Relaxed structures: P63/mmc AuSn(0001) on R-3m Ca2PI(0001)

2 cells of AuSn(0001) on 2 of Ca2PI(0001), with [11-20] along [11-20]; the film is strained by −1.0% and −1.0% in the plane and +1.3% along its normal. The learned potential PET-MAD placed the film on the substrate, for up to three pairs of terminations. DFT then relaxed up to 6 Å on each side of the interface, with the rest of the substrate held and the rest of the film rigid, and the same atoms of each slab alone.

The interface (10 Au, 12 Ca, 6 I, 6 P and 10 Sn atoms), relaxed in r2SCAN+rVV10:
44
Lattice="-2.1445 3.7144 0 -6.4335 -3.7144 0 0 0 50.4" pbc="T T F"
I -2.27 1.164 7.499
Ca -2.283 3.631 9.546
Ca -4.184 0.055 9.725
P -6.433 -1.239 10.931
P -4.295 2.469 11.167
Ca -6.489 1.204 12.408
Ca -2.096 1.263 12.488
I -4.289 0 14.721
I 0 0 14.721
Ca -6.434 -1.238 17.004
Ca -2.145 -1.238 17.004
P -4.289 -2.476 18.411
P -2.145 1.238 18.411
Ca -4.289 0 19.818
Ca 0 0 19.818
I -6.434 -1.238 22.101
I -2.145 -1.238 22.101
Ca -2.176 1.217 24.315
Ca -6.376 1.268 24.433
P -8.575 -0.001 25.577
P -4.255 0.016 25.936
Ca -6.57 -1.321 27.03
Ca -4.093 2.586 27.318
Au -4.533 -0.144 28.52
I -1.828 1.414 29.298
Au -6.081 1.438 30.109
Sn -5.801 -0.878 31.651
Sn -3.968 2.654 31.817
Au -8.104 0.267 32.872
Au -3.813 0.267 33.156
Sn -1.634 1.524 34.422
Sn -6.034 1.46 34.526
Au -8.149 0.238 35.956
Au -3.86 0.238 35.956
Sn -6.004 -1 37.37
Sn -3.86 2.714 37.37
Au -8.15 0.239 38.788
Au -3.861 0.239 38.788
Sn -6.004 1.478 40.231
Sn -1.715 1.478 40.231
Au -8.149 0.241 41.693
Au -3.86 0.241 41.693
Sn -6.003 -1 42.943
Sn -3.859 2.715 42.943

The strained slab of P63/mmc AuSn(0001) alone (10 Au and 10 Sn atoms), relaxed in r2SCAN+rVV10:
20
Lattice="-2.1445 3.7144 0 -6.4335 -3.7144 0 0 0 25.92" pbc="T T F"
Au -6.183 1.374 6.608
Au -3.628 0.373 6.691
Sn -5.931 -0.956 8.05
Sn -3.773 2.766 8.011
Au -8.126 0.253 9.345
Au -3.83 0.257 9.543
Sn -6.002 1.479 10.756
Sn -1.629 1.528 10.832
Au -8.083 0.278 12.324
Au -3.794 0.278 12.324
Sn -5.939 -0.96 13.738
Sn -3.794 2.755 13.738
Au -8.084 0.279 15.156
Au -3.795 0.28 15.156
Sn -5.938 1.518 16.599
Sn -1.649 1.518 16.599
Au -8.083 0.282 18.061
Au -3.794 0.282 18.061
Sn -5.938 -0.959 19.311
Sn -3.793 2.755 19.311

The interface (10 Au, 12 Ca, 6 I, 6 P and 10 Sn atoms), relaxed in r2SCAN+rVV10:
44
Lattice="-2.1445 3.7144 0 -6.4335 -3.7144 0 0 0 50.4" pbc="T T F"
I -2.27 1.164 6.718
Ca -2.283 3.631 8.765
Ca -4.184 0.055 8.943
P -6.433 -1.239 10.15
P -4.295 2.469 10.386
Ca -6.489 1.204 11.627
Ca -2.096 1.263 11.707
I -4.289 0 13.94
I 0 0 13.94
Ca -6.434 -1.238 16.223
Ca -2.145 -1.238 16.223
P -4.289 -2.476 17.63
P -2.145 1.238 17.63
Ca -4.289 0 19.037
Ca 0 0 19.037
I -6.434 -1.238 21.32
I -2.145 -1.238 21.32
Ca -6.411 1.248 23.6
Ca -2.175 1.217 23.562
P -8.572 0 24.903
P -4.306 -0.014 25.052
Ca -6.51 -1.286 26.325
Ca -4.215 2.514 26.429
I -2.088 1.262 28.432
Sn -4.693 -0.26 30.991
Sn -2.469 3.504 31.185
Au -4.696 2.215 32.325
Au -6.762 -1.451 32.444
Sn -6.759 1.026 33.827
Sn -2.505 1.004 33.791
Au -4.618 2.259 35.241
Au -6.767 -1.457 35.274
Sn -4.625 -0.221 36.667
Sn -2.481 3.493 36.667
Au -6.77 -1.459 38.082
Au -4.625 2.255 38.082
Sn -6.774 1.013 39.516
Sn -2.485 1.013 39.516
Au -6.777 -1.462 40.899
Au -4.632 2.252 40.899
Sn -4.624 -0.221 42.535
Sn -2.48 3.494 42.535
Au -6.765 -1.459 43.741
Au -4.621 2.255 43.741

The strained slab of P63/mmc AuSn(0001) alone (10 Au and 10 Sn atoms), relaxed in r2SCAN+rVV10:
20
Lattice="-2.1445 3.7144 0 -6.4335 -3.7144 0 0 0 25.92" pbc="T T F"
Sn -4.661 -0.255 6.601
Sn -2.516 3.459 6.601
Au -6.813 -1.498 7.917
Au -4.669 2.216 7.917
Sn -6.787 0.993 9.327
Sn -2.498 0.993 9.327
Au -6.768 -1.473 10.796
Au -4.624 2.241 10.796
Sn -4.631 -0.239 12.206
Sn -2.487 3.475 12.206
Au -6.776 -1.478 13.621
Au -4.631 2.237 13.621
Sn -6.78 0.995 15.055
Sn -2.491 0.995 15.055
Au -6.783 -1.48 16.438
Au -4.638 2.234 16.438
Sn -4.63 -0.239 18.074
Sn -2.486 3.475 18.074
Au -6.771 -1.478 19.28
Au -4.627 2.237 19.28
